Relaxed structures from a DFT study of an adlayer of atomic P on Si-terminated Mo3Si(110)

They can include metastable forms and reference structures, such as a clean host or a free molecule. Learned potentials proposed many of the starting structures, and made any amorphous part.

A slab (Mo48PSi24), relaxed in rev-vdW-DF2 with the first 32 atoms held:
73
Lattice="11.9807 0 0 -3.9936 11.2955 0 0 0 22.5" pbc="T T F"
Si 5.99 0 6
Si 9.984 1.412 6
Si 1.997 2.824 6
Si 5.99 4.236 6
Si -1.997 5.648 6
Si 1.997 7.06 6
Si 5.99 8.472 6
Si -1.997 9.884 6
Mo 0.499 0.706 6.865
Mo 3.494 0.706 6.865
Mo -0.499 3.53 6.865
Mo 8.486 3.53 6.865
Mo 4.493 6.354 6.865
Mo 7.488 6.354 6.865
Mo 0.499 9.178 6.865
Mo 3.494 9.178 6.865
Mo 7.987 0.706 7.729
Mo 5.99 2.118 7.729
Mo 3.994 3.53 7.729
Mo 1.997 4.942 7.729
Mo 0 6.354 7.729
Mo -1.997 7.766 7.729
Mo 7.987 9.178 7.729
Mo 5.99 10.589 7.729
Mo 1.498 2.118 8.594
Mo 10.483 2.118 8.594
Mo 6.489 4.942 8.594
Mo 9.485 4.942 8.594
Mo 2.496 7.766 8.594
Mo 5.491 7.766 8.594
Mo -1.498 10.589 8.594
Mo 1.498 10.589 8.594
Si 0.007 0.013 9.437
Si 3.992 1.404 9.428
Si 7.988 2.832 9.428
Si -0.007 4.223 9.437
Si 4.003 5.658 9.438
Si 7.979 7.046 9.436
Si 0.008 8.486 9.436
Si 3.984 9.874 9.438
Mo 9.425 0.627 10.318
Mo 6.547 0.781 10.329
Mo 5.434 3.455 10.328
Mo 2.555 3.609 10.318
Mo 1.438 6.269 10.318
Mo -1.436 6.441 10.321
Mo -2.558 9.09 10.321
Mo 6.549 9.262 10.318
Mo 1.987 0.698 11.162
Mo 0 2.118 11.159
Mo 9.994 3.538 11.162
Mo 7.984 4.937 11.153
Mo 6.001 6.366 11.155
Mo 3.994 7.765 11.158
Mo 1.987 9.165 11.155
Mo 0.004 10.594 11.153
Mo 4.409 1.99 12.107
Mo 7.57 2.246 12.107
Mo 0.459 4.877 12.107
Mo 3.538 5.017 12.097
Mo 8.44 7.7 12.11
Mo -0.454 7.832 12.11
Mo 4.448 10.515 12.097
Mo 7.527 10.655 12.107
Si 6.062 0.041 12.723
Si 9.939 1.355 12.696
Si 2.041 2.882 12.696
Si 5.917 4.194 12.722
Si -1.952 5.714 12.687
Si 1.95 6.993 12.69
Si 6.036 8.539 12.69
Si -2.042 9.818 12.687
P 5.988 2.113 14.031

A slab (Mo48PSi24), relaxed in rev-vdW-DF2 with the first 32 atoms held:
73
Lattice="11.9807 0 0 -3.9936 11.2955 0 0 0 22.5" pbc="T T F"
Si 5.99 0 6
Si 9.984 1.412 6
Si 1.997 2.824 6
Si 5.99 4.236 6
Si -1.997 5.648 6
Si 1.997 7.06 6
Si 5.99 8.472 6
Si -1.997 9.884 6
Mo 0.499 0.706 6.865
Mo 3.494 0.706 6.865
Mo -0.499 3.53 6.865
Mo 8.486 3.53 6.865
Mo 4.493 6.354 6.865
Mo 7.488 6.354 6.865
Mo 0.499 9.178 6.865
Mo 3.494 9.178 6.865
Mo 7.987 0.706 7.729
Mo 5.99 2.118 7.729
Mo 3.994 3.53 7.729
Mo 1.997 4.942 7.729
Mo 0 6.354 7.729
Mo -1.997 7.766 7.729
Mo 7.987 9.178 7.729
Mo 5.99 10.589 7.729
Mo 1.498 2.118 8.594
Mo 10.483 2.118 8.594
Mo 6.489 4.942 8.594
Mo 9.485 4.942 8.594
Mo 2.496 7.766 8.594
Mo 5.491 7.766 8.594
Mo -1.498 10.589 8.594
Mo 1.498 10.589 8.594
Si 0.003 0.012 9.431
Si 7.997 2.837 9.441
Si -0.01 4.221 9.436
Si 4.003 5.662 9.441
Si 7.981 7.051 9.434
Si 0.01 8.479 9.431
Si 3.983 9.869 9.436
Si 3.977 1.389 9.457
Mo 9.423 0.621 10.317
Mo 6.538 0.797 10.322
Mo 5.441 3.458 10.299
Mo 2.566 3.605 10.322
Mo 1.438 6.267 10.317
Mo -1.434 6.43 10.316
Mo -2.553 9.098 10.348
Mo 6.54 9.263 10.316
Mo 1.965 0.704 11.147
Mo 0.009 10.56 11.148
Mo -0.016 2.114 11.155
Mo 9.975 3.532 11.167
Mo 7.99 4.946 11.161
Mo 5.993 6.358 11.161
Mo 3.999 7.758 11.167
Mo 1.998 9.162 11.155
Mo 4.45 2.056 12.113
Mo 7.539 2.19 12.104
Mo 0.44 4.887 12.112
Mo 3.546 5.013 12.104
Mo 8.426 7.68 12.099
Mo -0.455 7.805 12.096
Mo 4.462 10.516 12.112
Mo 7.51 10.644 12.096
Si 6.092 0.043 12.681
Si 9.935 1.346 12.691
Si 2.004 2.933 12.681
Si 5.947 4.175 12.684
Si -1.956 5.713 12.697
Si 1.951 6.992 12.692
Si 6.038 8.532 12.697
Si -2.057 9.797 12.768
P 3.205 0.305 13.393

A slab (Mo48P4Si24), relaxed in rev-vdW-DF2 with the first 32 atoms held:
76
Lattice="11.9807 0 0 -3.9936 11.2955 0 0 0 22.5" pbc="T T F"
Si 5.99 0 6
Si 9.984 1.412 6
Si 1.997 2.824 6
Si 5.99 4.236 6
Si -1.997 5.648 6
Si 1.997 7.06 6
Si 5.99 8.472 6
Si -1.997 9.884 6
Mo 0.499 0.706 6.865
Mo 3.494 0.706 6.865
Mo -0.499 3.53 6.865
Mo 8.486 3.53 6.865
Mo 4.493 6.354 6.865
Mo 7.488 6.354 6.865
Mo 0.499 9.178 6.865
Mo 3.494 9.178 6.865
Mo 7.987 0.706 7.729
Mo 5.99 2.118 7.729
Mo 3.994 3.53 7.729
Mo 1.997 4.942 7.729
Mo 0 6.354 7.729
Mo -1.997 7.766 7.729
Mo 7.987 9.178 7.729
Mo 5.99 10.589 7.729
Mo 1.498 2.118 8.594
Mo 10.483 2.118 8.594
Mo 6.489 4.942 8.594
Mo 9.485 4.942 8.594
Mo 2.496 7.766 8.594
Mo 5.491 7.766 8.594
Mo -1.498 10.589 8.594
Mo 1.498 10.589 8.594
Si 0.001 0.005 9.428
Si 3.992 1.407 9.428
Si 7.989 2.829 9.428
Si -0.002 4.231 9.428
Si 3.995 5.653 9.428
Si 7.986 7.055 9.428
Si 0.001 8.477 9.428
Si 3.992 9.879 9.428
Mo 9.427 0.633 10.326
Mo 6.547 0.779 10.326
Mo 5.434 3.457 10.326
Mo 2.554 3.603 10.326
Mo 1.44 6.281 10.326
Mo -1.44 6.426 10.326
Mo -2.554 9.105 10.326
Mo 6.547 9.25 10.326
Mo 0 2.118 11.142
Mo 7.987 4.942 11.142
Mo 3.994 7.766 11.142
Mo 0 10.589 11.142
Mo 1.997 0.706 11.157
Mo 9.984 3.53 11.157
Mo 5.991 6.354 11.157
Mo 1.997 9.178 11.157
Mo 4.421 1.988 12.109
Mo 7.56 2.248 12.109
Mo 0.427 4.812 12.109
Mo 3.567 5.072 12.109
Mo 8.415 7.636 12.109
Mo -0.427 7.896 12.109
Mo 4.421 10.46 12.109
Mo 7.56 10.719 12.109
Si 6.063 0.043 12.726
Si 9.912 1.369 12.726
Si 2.069 2.866 12.726
Si 5.918 4.193 12.726
Si -1.924 5.691 12.726
Si 1.925 7.017 12.726
Si 6.063 8.515 12.726
Si -2.069 9.84 12.726
P 5.991 2.118 14.042
P 1.997 4.941 14.041
P -1.996 7.763 14.042
P 5.991 10.586 14.042

A slab (Mo48P4Si24), relaxed in rev-vdW-DF2 with the first 32 atoms held:
76
Lattice="11.9807 0 0 -3.9936 11.2955 0 0 0 22.5" pbc="T T F"
Si 5.99 0 6
Si 9.984 1.412 6
Si 1.997 2.824 6
Si 5.99 4.236 6
Si -1.997 5.648 6
Si 1.997 7.06 6
Si 5.99 8.472 6
Si -1.997 9.884 6
Mo 0.499 0.706 6.865
Mo 3.494 0.706 6.865
Mo -0.499 3.53 6.865
Mo 8.486 3.53 6.865
Mo 4.493 6.354 6.865
Mo 7.488 6.354 6.865
Mo 0.499 9.178 6.865
Mo 3.494 9.178 6.865
Mo 7.987 0.706 7.729
Mo 5.99 2.118 7.729
Mo 3.994 3.53 7.729
Mo 1.997 4.942 7.729
Mo 0 6.354 7.729
Mo -1.997 7.766 7.729
Mo 7.987 9.178 7.729
Mo 5.99 10.589 7.729
Mo 1.498 2.118 8.594
Mo 10.483 2.118 8.594
Mo 6.489 4.942 8.594
Mo 9.485 4.942 8.594
Mo 2.496 7.766 8.594
Mo 5.491 7.766 8.594
Mo -1.498 10.589 8.594
Mo 1.498 10.589 8.594
Si 0.008 0.005 9.428
Si 3.995 1.412 9.425
Si 7.986 2.821 9.411
Si -0.002 4.24 9.437
Si 3.997 5.662 9.441
Si 7.992 7.059 9.437
Si 0.003 8.481 9.423
Si 3.998 9.885 9.428
Mo 9.436 0.63 10.334
Mo 6.551 0.774 10.319
Mo 5.429 3.454 10.333
Mo 2.534 3.617 10.318
Mo -1.442 6.435 10.317
Mo 6.564 9.239 10.32
Mo 1.436 6.278 10.354
Mo -2.545 9.098 10.352
Mo 9.991 3.533 11.129
Mo 7.965 4.921 11.12
Mo 4.024 7.797 11.145
Mo 1.992 9.172 11.14
Mo 0.015 10.613 11.137
Mo 2.004 0.738 11.16
Mo -0.006 2.117 11.155
Mo 5.996 6.356 11.157
Mo 4.414 2.004 12.112
Mo 7.565 2.248 12.095
Mo 3.551 5.03 12.081
Mo -0.411 7.899 12.111
Mo 4.421 10.461 12.112
Mo 7.557 10.712 12.109
Mo 0.395 4.879 12.174
Mo 8.46 7.637 12.168
Si 6.066 0.05 12.722
Si 9.917 1.393 12.736
Si 2.034 2.913 12.707
Si 5.918 4.197 12.74
Si 9.973 5.638 12.678
Si 2.04 7.053 12.733
Si 6.091 8.528 12.728
Si -2.003 9.923 12.725
P 6.006 2.153 14.037
P 5.989 10.686 14.042
P 0.318 6.432 14.107
P -2.061 8.099 14.109

A slab (Mo48P4Si24), relaxed in rev-vdW-DF2 with the first 32 atoms held:
76
Lattice="11.9807 0 0 -3.9936 11.2955 0 0 0 22.5" pbc="T T F"
Si 5.99 0 6
Si 9.984 1.412 6
Si 1.997 2.824 6
Si 5.99 4.236 6
Si -1.997 5.648 6
Si 1.997 7.06 6
Si 5.99 8.472 6
Si -1.997 9.884 6
Mo 0.499 0.706 6.865
Mo 3.494 0.706 6.865
Mo -0.499 3.53 6.865
Mo 8.486 3.53 6.865
Mo 4.493 6.354 6.865
Mo 7.488 6.354 6.865
Mo 0.499 9.178 6.865
Mo 3.494 9.178 6.865
Mo 7.987 0.706 7.729
Mo 5.99 2.118 7.729
Mo 3.994 3.53 7.729
Mo 1.997 4.942 7.729
Mo 0 6.354 7.729
Mo -1.997 7.766 7.729
Mo 7.987 9.178 7.729
Mo 5.99 10.589 7.729
Mo 1.498 2.118 8.594
Mo 10.483 2.118 8.594
Mo 6.489 4.942 8.594
Mo 9.485 4.942 8.594
Mo 2.496 7.766 8.594
Mo 5.491 7.766 8.594
Mo -1.498 10.589 8.594
Mo 1.498 10.589 8.594
Si 3.994 1.409 9.429
Si 7.986 2.833 9.425
Si 0.004 4.233 9.434
Si 4 5.647 9.416
Si 7.984 7.061 9.429
Si 0.006 8.477 9.435
Si 7.986 11.291 9.423
Si 3.989 9.868 9.458
Mo 9.452 0.639 10.293
Mo 6.556 0.776 10.317
Mo 5.432 3.459 10.327
Mo 2.556 3.591 10.317
Mo -1.44 6.426 10.317
Mo -2.545 9.097 10.333
Mo 1.454 6.276 10.358
Mo 6.515 9.257 10.367
Mo 1.973 0.679 11.138
Mo -0.002 2.121 11.149
Mo 7.986 4.923 11.149
Mo 6.003 6.355 11.124
Mo 1.978 9.2 11.122
Mo 0.004 10.608 11.142
Mo 9.98 3.525 11.16
Mo 3.98 7.723 11.163
Mo 4.396 1.993 12.1
Mo 7.557 2.229 12.11
Mo 0.427 4.819 12.113
Mo 3.554 5.051 12.092
Mo 8.424 7.636 12.106
Mo -0.426 7.837 12.082
Mo 4.384 10.53 12.118
Mo 7.576 10.704 12.111
Si 6.036 0.078 12.716
Si 9.934 1.347 12.697
Si 2.054 2.849 12.7
Si 5.925 4.22 12.728
Si -1.944 5.701 12.703
Si -1.99 9.803 12.737
Si 1.952 7.069 12.793
Si 6.102 8.517 12.783
P 4.02 8.599 13.616
P 5.976 2.237 14.036
P 2.046 5.093 14.038
P 8.137 9.225 14.06

A slab (Mo48P8Si24), relaxed in rev-vdW-DF2 with the first 32 atoms held:
80
Lattice="11.9807 0 0 -3.9936 11.2955 0 0 0 22.5" pbc="T T F"
Si 5.99 0 6
Si 9.984 1.412 6
Si 1.997 2.824 6
Si 5.99 4.236 6
Si -1.997 5.648 6
Si 1.997 7.06 6
Si 5.99 8.472 6
Si -1.997 9.884 6
Mo 0.499 0.706 6.865
Mo 3.494 0.706 6.865
Mo -0.499 3.53 6.865
Mo 8.486 3.53 6.865
Mo 4.493 6.354 6.865
Mo 7.488 6.354 6.865
Mo 0.499 9.178 6.865
Mo 3.494 9.178 6.865
Mo 7.987 0.706 7.729
Mo 5.99 2.118 7.729
Mo 3.994 3.53 7.729
Mo 1.997 4.942 7.729
Mo 0 6.354 7.729
Mo -1.997 7.766 7.729
Mo 7.987 9.178 7.729
Mo 5.99 10.589 7.729
Mo 1.498 2.118 8.594
Mo 10.483 2.118 8.594
Mo 6.489 4.942 8.594
Mo 9.485 4.942 8.594
Mo 2.496 7.766 8.594
Mo 5.491 7.766 8.594
Mo -1.498 10.589 8.594
Mo 1.498 10.589 8.594
Si 0.007 0.004 9.415
Si 3.987 1.415 9.444
Si 7.991 2.823 9.411
Si 0.002 4.243 9.421
Si 3.986 5.642 9.446
Si 7.985 7.062 9.434
Si 0.009 8.466 9.446
Si 3.979 9.881 9.432
Mo 9.452 0.648 10.313
Mo 6.529 0.787 10.338
Mo 5.461 3.461 10.312
Mo 2.549 3.561 10.335
Mo 1.459 6.281 10.332
Mo -1.482 6.429 10.308
Mo -2.543 9.134 10.334
Mo 6.52 9.253 10.335
Mo -0.009 2.115 11.14
Mo 9.979 3.533 11.121
Mo 7.994 4.927 11.138
Mo 5.991 6.346 11.095
Mo 0.002 10.586 11.089
Mo 1.99 0.709 11.174
Mo 3.997 7.775 11.156
Mo 2.017 9.173 11.17
Mo 7.616 2.234 12.097
Mo 0.382 4.832 12.06
Mo 8.394 7.621 12.145
Mo -0.419 7.856 12.14
Mo 4.427 10.513 12.071
Mo 7.579 10.725 12.073
Mo 4.376 2.028 12.191
Mo 3.574 5.016 12.163
Si 10.004 1.372 12.729
Si -1.933 5.709 12.725
Si 6.125 0.148 12.779
Si 1.89 2.889 12.768
Si 5.953 4.053 12.752
Si 1.95 6.912 12.765
Si 6.034 8.701 12.795
Si -2.118 9.739 12.794
P 0.691 9.681 13.448
P 3.324 0.193 13.461
P 7.048 5.978 13.462
P 4.879 6.728 13.45
P 8.184 0.756 14.043
P 3.551 3.433 14.148
P 0.072 6.299 14.07
P 7.986 9.289 14.099

A slab (Mo48P8Si24), relaxed in rev-vdW-DF2 with the first 32 atoms held:
80
Lattice="11.9807 0 0 -3.9936 11.2955 0 0 0 22.5" pbc="T T F"
Si 5.99 0 6
Si 9.984 1.412 6
Si 1.997 2.824 6
Si 5.99 4.236 6
Si -1.997 5.648 6
Si 1.997 7.06 6
Si 5.99 8.472 6
Si -1.997 9.884 6
Mo 0.499 0.706 6.865
Mo 3.494 0.706 6.865
Mo -0.499 3.53 6.865
Mo 8.486 3.53 6.865
Mo 4.493 6.354 6.865
Mo 7.488 6.354 6.865
Mo 0.499 9.178 6.865
Mo 3.494 9.178 6.865
Mo 7.987 0.706 7.729
Mo 5.99 2.118 7.729
Mo 3.994 3.53 7.729
Mo 1.997 4.942 7.729
Mo 0 6.354 7.729
Mo -1.997 7.766 7.729
Mo 7.987 9.178 7.729
Mo 5.99 10.589 7.729
Mo 1.498 2.118 8.594
Mo 10.483 2.118 8.594
Mo 6.489 4.942 8.594
Mo 9.485 4.942 8.594
Mo 2.496 7.766 8.594
Mo 5.491 7.766 8.594
Mo -1.498 10.589 8.594
Mo 1.498 10.589 8.594
Si 0.007 0.007 9.443
Si 3.998 1.405 9.415
Si 7.987 2.837 9.428
Si -0.005 4.245 9.447
Si 3.995 5.646 9.441
Si 7.99 7.053 9.444
Si -0.013 8.458 9.431
Si 3.989 9.88 9.412
Mo 9.419 0.648 10.347
Mo 2.579 3.57 10.317
Mo 1.462 6.31 10.318
Mo -1.468 6.407 10.337
Mo -2.553 9.132 10.291
Mo 6.516 9.264 10.315
Mo 6.53 0.758 10.358
Mo 5.46 3.44 10.353
Mo 2.025 0.725 11.145
Mo 0.028 2.13 11.084
Mo 5.991 6.374 11.089
Mo 4.003 7.788 11.117
Mo 2.003 9.15 11.106
Mo -0.036 10.57 11.088
Mo 9.977 3.508 11.161
Mo 7.995 4.946 11.19
Mo 4.497 1.904 12.131
Mo 7.577 2.248 12.079
Mo 0.465 4.862 12.073
Mo 3.58 5.033 12.118
Mo 8.428 7.682 12.144
Mo -0.485 7.921 12.138
Mo 4.35 10.534 12.102
Mo 7.571 10.708 12.13
Si -2.056 9.832 12.686
Si 9.898 1.33 12.788
Si 2.202 2.922 12.773
Si 5.934 4.119 12.773
Si -1.904 5.657 12.771
Si 1.927 6.931 12.773
Si 6.033 8.691 12.772
Si 1.938 11.147 12.777
P -0.642 3.113 13.444
P 4.856 6.741 13.438
P 0.674 1.223 13.45
P 7.066 6.086 13.454
P 1.293 8.938 13.598
P 7.991 0.688 14.087
P 6.003 2.138 14.1
P -2.007 7.458 14.117

A slab (Mo48P8Si24), relaxed in rev-vdW-DF2 with the first 32 atoms held:
80
Lattice="11.9807 0 0 -3.9936 11.2955 0 0 0 22.5" pbc="T T F"
Si 5.99 0 6
Si 9.984 1.412 6
Si 1.997 2.824 6
Si 5.99 4.236 6
Si -1.997 5.648 6
Si 1.997 7.06 6
Si 5.99 8.472 6
Si -1.997 9.884 6
Mo 0.499 0.706 6.865
Mo 3.494 0.706 6.865
Mo -0.499 3.53 6.865
Mo 8.486 3.53 6.865
Mo 4.493 6.354 6.865
Mo 7.488 6.354 6.865
Mo 0.499 9.178 6.865
Mo 3.494 9.178 6.865
Mo 7.987 0.706 7.729
Mo 5.99 2.118 7.729
Mo 3.994 3.53 7.729
Mo 1.997 4.942 7.729
Mo 0 6.354 7.729
Mo -1.997 7.766 7.729
Mo 7.987 9.178 7.729
Mo 5.99 10.589 7.729
Mo 1.498 2.118 8.594
Mo 10.483 2.118 8.594
Mo 6.489 4.942 8.594
Mo 9.485 4.942 8.594
Mo 2.496 7.766 8.594
Mo 5.491 7.766 8.594
Mo -1.498 10.589 8.594
Mo 1.498 10.589 8.594
Si 3.991 1.419 9.435
Si 7.998 2.818 9.407
Si -0.005 4.247 9.448
Si 3.989 5.651 9.448
Si 7.988 7.052 9.431
Si 0.007 8.471 9.448
Si 3.983 9.878 9.433
Si -3.989 11.294 9.403
Mo 9.461 0.642 10.337
Mo 6.553 0.774 10.339
Mo 5.472 3.454 10.309
Mo 2.522 3.578 10.321
Mo 1.454 6.303 10.336
Mo -1.477 6.424 10.302
Mo -2.544 9.118 10.334
Mo 6.528 9.254 10.337
Mo 1.989 0.679 11.124
Mo 0.021 2.099 11.124
Mo 9.972 3.532 11.117
Mo 7.978 4.905 11.14
Mo 5.998 6.347 11.093
Mo 0.009 10.597 11.082
Mo 4.001 7.771 11.157
Mo 2.015 9.175 11.175
Mo 4.434 2.021 12.108
Mo 7.653 2.208 12.106
Mo 0.347 4.866 12.138
Mo 3.548 5.014 12.072
Mo 8.389 7.615 12.146
Mo 4.428 10.499 12.084
Mo 7.574 10.711 12.077
Mo -0.425 7.859 12.155
Si -1.973 5.706 12.694
Si 6.128 0.135 12.777
Si 10.057 1.379 12.772
Si 2.093 2.931 12.773
Si 5.936 4.026 12.761
Si 2.006 6.964 12.771
Si 6.016 8.663 12.795
Si -2.12 9.75 12.794
P 3.286 0.262 13.438
P 4.874 6.643 13.445
P 0.643 9.701 13.444
P 7.075 5.93 13.46
P 0.013 2.855 13.614
P 8.168 0.729 14.043
P 0.267 6.457 14.12
P 7.951 9.269 14.085

A slab (Mo48P12Si24), relaxed in rev-vdW-DF2 with the first 32 atoms held:
84
Lattice="11.9807 0 0 -3.9936 11.2955 0 0 0 22.5" pbc="T T F"
Si 5.99 0 6
Si 9.984 1.412 6
Si 1.997 2.824 6
Si 5.99 4.236 6
Si -1.997 5.648 6
Si 1.997 7.06 6
Si 5.99 8.472 6
Si -1.997 9.884 6
Mo 0.499 0.706 6.865
Mo 3.494 0.706 6.865
Mo -0.499 3.53 6.865
Mo 8.486 3.53 6.865
Mo 4.493 6.354 6.865
Mo 7.488 6.354 6.865
Mo 0.499 9.178 6.865
Mo 3.494 9.178 6.865
Mo 7.987 0.706 7.729
Mo 5.99 2.118 7.729
Mo 3.994 3.53 7.729
Mo 1.997 4.942 7.729
Mo 0 6.354 7.729
Mo -1.997 7.766 7.729
Mo 7.987 9.178 7.729
Mo 5.99 10.589 7.729
Mo 1.498 2.118 8.594
Mo 10.483 2.118 8.594
Mo 6.489 4.942 8.594
Mo 9.485 4.942 8.594
Mo 2.496 7.766 8.594
Mo 5.491 7.766 8.594
Mo -1.498 10.589 8.594
Mo 1.498 10.589 8.594
Si 3.983 1.418 9.429
Si 7.997 2.818 9.429
Si -0.01 4.242 9.429
Si 4.004 5.642 9.429
Si 7.977 7.066 9.429
Si 0.011 8.465 9.429
Si 3.983 9.89 9.429
Si -3.983 11.289 9.429
Mo 9.46 0.658 10.324
Mo 6.514 0.754 10.324
Mo 5.467 3.482 10.324
Mo 2.52 3.578 10.324
Mo 1.473 6.306 10.324
Mo -1.473 6.402 10.324
Mo -2.521 9.129 10.324
Mo 6.514 9.226 10.324
Mo 0 2.118 11.084
Mo 7.987 4.942 11.084
Mo 3.993 7.766 11.084
Mo 0 10.589 11.084
Mo 1.997 0.706 11.162
Mo 9.984 3.53 11.162
Mo 5.99 6.353 11.163
Mo 1.997 9.178 11.163
Mo 4.394 1.993 12.107
Mo 7.588 2.242 12.107
Mo 0.4 4.817 12.107
Mo 3.594 5.066 12.107
Mo 8.387 7.641 12.107
Mo -0.4 7.89 12.107
Mo 4.394 10.465 12.107
Mo 7.588 10.714 12.107
Si 6.108 0.206 12.828
Si 9.868 1.206 12.828
Si 2.114 3.03 12.828
Si 5.873 4.03 12.829
Si -1.879 5.853 12.828
Si 1.88 6.854 12.829
Si 6.107 8.678 12.828
Si -2.114 9.678 12.828
P 3.319 0.196 13.449
P 0.676 1.217 13.448
P -0.675 3.02 13.448
P 8.663 4.041 13.448
P 7.311 5.844 13.448
P 4.669 6.864 13.448
P 3.318 8.668 13.448
P 0.677 9.688 13.448
P 7.988 0.706 14.133
P 3.995 3.53 14.133
P 0.002 6.354 14.133
P 7.986 9.178 14.133

A slab (Mo48P12Si24), relaxed in rev-vdW-DF2 with the first 32 atoms held:
84
Lattice="11.9807 0 0 -3.9936 11.2955 0 0 0 22.5" pbc="T T F"
Si 5.99 0 6
Si 9.984 1.412 6
Si 1.997 2.824 6
Si 5.99 4.236 6
Si -1.997 5.648 6
Si 1.997 7.06 6
Si 5.99 8.472 6
Si -1.997 9.884 6
Mo 0.499 0.706 6.865
Mo 3.494 0.706 6.865
Mo -0.499 3.53 6.865
Mo 8.486 3.53 6.865
Mo 4.493 6.354 6.865
Mo 7.488 6.354 6.865
Mo 0.499 9.178 6.865
Mo 3.494 9.178 6.865
Mo 7.987 0.706 7.729
Mo 5.99 2.118 7.729
Mo 3.994 3.53 7.729
Mo 1.997 4.942 7.729
Mo 0 6.354 7.729
Mo -1.997 7.766 7.729
Mo 7.987 9.178 7.729
Mo 5.99 10.589 7.729
Mo 1.498 2.118 8.594
Mo 10.483 2.118 8.594
Mo 6.489 4.942 8.594
Mo 9.485 4.942 8.594
Mo 2.496 7.766 8.594
Mo 5.491 7.766 8.594
Mo -1.498 10.589 8.594
Mo 1.498 10.589 8.594
Si -0.001 0.005 9.413
Si 3.985 1.426 9.428
Si 7.999 2.805 9.421
Si 0.008 4.226 9.416
Si 4.002 5.637 9.436
Si 7.974 7.053 9.432
Si 0.005 8.476 9.432
Si 3.986 9.896 9.451
Mo 9.46 0.647 10.343
Mo 6.534 0.755 10.333
Mo 5.469 3.463 10.331
Mo 2.509 3.575 10.326
Mo 1.474 6.312 10.317
Mo -1.465 6.398 10.319
Mo -2.538 9.124 10.315
Mo 6.534 9.255 10.344
Mo 1.964 0.668 11.125
Mo 9.997 3.575 11.093
Mo 7.971 4.915 11.087
Mo 3.998 7.774 11.091
Mo 0.005 10.603 11.086
Mo 0.001 2.098 11.168
Mo 5.984 6.338 11.158
Mo 1.996 9.171 11.183
Mo 4.373 1.992 12.123
Mo 7.656 2.219 12.129
Mo 0.372 4.835 12.075
Mo 3.571 5.049 12.114
Mo 8.408 7.592 12.094
Mo -0.41 7.903 12.101
Mo 7.552 10.706 12.126
Mo 4.428 10.477 12.21
Si 6.047 0.143 12.786
Si 10.061 1.462 12.758
Si 2.082 2.935 12.775
Si 5.889 4.02 12.824
Si -1.868 5.804 12.811
Si 1.853 6.832 12.837
Si 6.104 8.575 12.788
Si -2.134 9.73 12.775
P 3.195 0.25 13.457
P 8.772 4.005 13.458
P 7.359 5.781 13.451
P 4.648 6.858 13.456
P 3.26 8.64 13.468
P 0.554 9.711 13.458
P 0.022 2.896 13.636
P 4.013 3.567 14.128
P -0.041 6.354 14.127
P 8.042 9.112 14.097
P 7.799 0.804 14.173
P 5.877 11.025 14.266

A slab (Mo48P12Si24), relaxed in rev-vdW-DF2 with the first 32 atoms held:
84
Lattice="11.9807 0 0 -3.9936 11.2955 0 0 0 22.5" pbc="T T F"
Si 5.99 0 6
Si 9.984 1.412 6
Si 1.997 2.824 6
Si 5.99 4.236 6
Si -1.997 5.648 6
Si 1.997 7.06 6
Si 5.99 8.472 6
Si -1.997 9.884 6
Mo 0.499 0.706 6.865
Mo 3.494 0.706 6.865
Mo -0.499 3.53 6.865
Mo 8.486 3.53 6.865
Mo 4.493 6.354 6.865
Mo 7.488 6.354 6.865
Mo 0.499 9.178 6.865
Mo 3.494 9.178 6.865
Mo 7.987 0.706 7.729
Mo 5.99 2.118 7.729
Mo 3.994 3.53 7.729
Mo 1.997 4.942 7.729
Mo 0 6.354 7.729
Mo -1.997 7.766 7.729
Mo 7.987 9.178 7.729
Mo 5.99 10.589 7.729
Mo 1.498 2.118 8.594
Mo 10.483 2.118 8.594
Mo 6.489 4.942 8.594
Mo 9.485 4.942 8.594
Mo 2.496 7.766 8.594
Mo 5.491 7.766 8.594
Mo -1.498 10.589 8.594
Mo 1.498 10.589 8.594
Si 11.977 0.006 9.428
Si 3.975 1.431 9.446
Si 7.987 2.828 9.392
Si -0.012 4.249 9.415
Si 4.004 5.628 9.441
Si 7.985 7.041 9.431
Si 0.012 8.456 9.444
Si 3.998 9.879 9.426
Mo 9.459 0.65 10.315
Mo 6.515 0.774 10.325
Mo 5.456 3.483 10.335
Mo 1.47 6.286 10.335
Mo -1.471 6.401 10.339
Mo -2.512 9.118 10.309
Mo 6.525 9.21 10.319
Mo 2.533 3.59 10.354
Mo 1.994 0.661 11.144
Mo 0.042 2.141 11.109
Mo 9.963 3.475 11.111
Mo 7.991 4.908 11.145
Mo 3.975 7.747 11.103
Mo 2.014 9.207 11.127
Mo 0.01 10.585 11.092
Mo 5.983 6.371 11.151
Mo 7.579 2.203 12.028
Mo 0.357 4.795 12.12
Mo 8.373 7.661 12.08
Mo 4.403 10.449 12.105
Mo 7.588 10.719 12.095
Mo 4.373 2.052 12.175
Mo 3.626 5.046 12.223
Mo -0.378 7.851 12.16
Si -1.966 5.684 12.746
Si 6.093 0.196 12.81
Si 9.846 1.229 12.783
Si 2.068 2.907 12.801
Si 6.129 4.173 12.766
Si 1.924 6.958 12.775
Si 6.125 8.655 12.806
Si -2.111 9.675 12.818
P 3.299 0.213 13.455
P 0.517 1.262 13.479
P -0.931 3.072 13.484
P 4.861 6.843 13.5
P 3.415 8.632 13.472
P 0.664 9.712 13.458
P 7.953 5.724 13.617
P 7.965 0.798 14.09
P 7.992 9.173 14.119
P 4.537 3.586 14.169
P 1.883 4.943 14.197
P -0.142 6.353 14.152
